Relaxed point defects in AcTaO4 (P21/c)

Each is one defect in a periodic cell, named by the atoms that it adds and removes. Nearby atoms may have rearranged, and its site needn't be the most stable one. Unless it was free, the lattice is the bulk crystal's, which may come from another functional.

One O vacancy (Ac8O31Ta8), loosely relaxed in r2SCAN:
47
Lattice="7.6671 -5.7131 -0.1217 -7.6671 -5.7131 0.1217 -5.95 0 -7.7559" pbc="T T T"
O -4.755 -10.297 -7.41
O -4.748 -4.641 -7.391
Ac -3.552 -7.102 -7.044
Ac -11.265 -7.01 -6.96
O -1.182 -8.491 -6.695
O -8.768 -8.523 -6.564
O -1.462 -5.816 -6.534
Ta 0.064 -7.065 -6.366
O -9.193 -5.85 -6.364
Ta -7.581 -7.051 -6.242
O -5.921 -8.082 -6.083
O -6.01 -2.478 -6.019
O 0.947 -5.361 -5.689
O -6.779 -5.288 -5.604
Ta -5.22 -9.89 -5.311
Ta -5.171 -4.186 -5.326
O -3.621 -2.921 -5.17
O -3.599 -8.72 -5.121
O -3.925 -5.62 -4.998
Ac -1.491 -9.88 -4.61
Ac -1.563 -4.2 -4.632
O -0.37 -7.459 -4.298
O -7.974 -7.499 -4.175
O 2.177 -4.089 -3.556
O -5.605 -3.924 -3.477
Ac 3.234 -7.186 -3.243
Ac -4.414 -7.212 -3.116
O -2.03 -5.773 -2.763
O -2.036 -0.096 -2.802
O -2.361 -8.436 -2.58
O -2.355 -2.735 -2.601
Ta -0.801 -7.211 -2.405
Ta -0.789 -1.525 -2.436
O 0.83 -6.152 -2.137
O -6.862 -6.112 -2.03
O 0.011 -8.984 -1.812
O 0.055 -3.289 -1.833
Ta 1.646 -4.393 -1.478
Ta -6.046 -4.358 -1.386
O 3.215 -5.609 -1.319
O 2.86 -8.627 -1.213
O -4.472 -5.584 -1.22
O 2.847 -2.925 -1.165
Ac 5.275 -4.363 -0.821
Ac -2.409 -4.357 -0.689
O -1.266 -6.774 -0.384
O -1.222 -1.108 -0.371

One O vacancy (Ac8O31Ta8, charge +1, atomic moments summing to 0.4 μB), loosely relaxed in r2SCAN:
47
Lattice="7.6671 -5.7131 -0.1217 -7.6671 -5.7131 0.1217 -5.95 0 -7.7559" pbc="T T T"
O -4.714 -10.242 -7.379
O -4.689 -4.64 -7.401
Ac -3.523 -7.03 -7.139
Ac -11.204 -7.014 -6.991
O -1.201 -8.525 -6.616
O -8.653 -8.578 -6.497
O -1.423 -5.836 -6.524
O -9.064 -5.91 -6.382
Ta 0.04 -7.117 -6.203
Ta -7.537 -7.101 -6.069
O -5.956 -2.443 -5.981
O -5.738 -8.06 -5.829
O -6.732 -5.267 -5.576
O 0.942 -5.33 -5.609
Ta -5.163 -9.95 -5.513
Ta -5.061 -4.224 -5.523
O -3.556 -2.962 -5.194
O -3.81 -11.218 -5.02
O -3.861 -5.647 -5.016
Ac -1.507 -4.219 -4.551
Ac -9.056 -4.264 -4.41
O -0.317 -7.49 -4.276
O -7.935 -7.461 -4.14
O 2.15 -3.953 -3.571
O -5.536 -4.004 -3.465
Ac -4.419 -7.209 -3.15
Ac -4.353 -1.501 -3.195
O -2.342 -8.46 -2.656
O -1.979 -5.808 -2.677
O -1.975 -0.114 -2.725
O -2.308 -2.76 -2.57
Ta -0.779 -7.241 -2.284
O 0.864 -6.168 -2.172
Ta -0.774 -1.534 -2.24
O -6.786 -6.182 -1.983
O 0.012 -9.092 -1.84
O 0.056 -3.34 -1.762
Ta 1.727 -4.359 -1.698
Ta -5.945 -4.336 -1.588
O 3.235 -5.614 -1.347
O 2.875 -8.609 -1.227
O -4.423 -5.574 -1.208
O 2.908 -2.93 -1.169
Ac 5.298 -4.371 -0.797
Ac -2.319 -4.392 -0.617
O -1.112 -6.928 -0.317
O -1.195 -1.169 -0.328

One O vacancy (Ac8O31Ta8, charge +2), loosely relaxed in r2SCAN:
47
Lattice="7.6671 -5.7131 -0.1217 -7.6671 -5.7131 0.1217 -5.95 0 -7.7559" pbc="T T T"
O -4.783 -10.215 -7.4
O -4.673 -4.598 -7.394
Ac -3.59 -6.965 -7.193
Ac -11.069 -6.984 -6.961
O -1.477 -5.822 -6.592
O -8.642 -8.594 -6.483
O -1.378 -8.53 -6.489
Ta -0.064 -7.139 -6.325
O -8.924 -5.895 -6.345
Ta -7.458 -7.138 -6.151
O -6.173 -2.622 -5.909
O -5.547 -8.086 -5.703
O 0.874 -5.367 -5.718
Ta -5.287 -10.027 -5.475
O -6.565 -5.454 -5.483
Ta -5.03 -4.211 -5.489
O -3.594 -2.906 -5.193
O -3.818 -11.118 -5.056
O -3.779 -5.629 -5.002
Ac -1.545 -4.272 -4.571
O -0.338 -7.352 -4.262
Ac -8.597 -4.28 -4.298
O -7.888 -7.532 -4.118
O 2.131 -3.994 -3.595
O -5.56 -4.037 -3.447
Ac -4.36 -1.459 -3.183
Ac -4.475 -7.122 -3.128
O -2.358 -8.422 -2.753
O -9.602 -5.817 -2.641
O -1.996 -5.759 -2.584
O -2.34 -2.755 -2.615
Ta -0.792 -7.207 -2.365
Ta -0.758 -1.573 -2.364
O 0.865 -6.158 -2.104
O -6.826 -6.155 -1.96
O -0.01 -9.092 -1.946
O 0.023 -3.362 -1.78
Ta 1.702 -4.341 -1.667
Ta -5.971 -4.324 -1.509
O 3.236 -5.578 -1.372
O 2.876 -8.59 -1.224
O -4.434 -5.552 -1.168
O 2.892 -2.896 -1.197
Ac -2.392 -10.047 -0.745
Ac -2.358 -4.271 -0.619
O -1.019 -7.038 -0.272
O -1.299 -1.316 -0.337
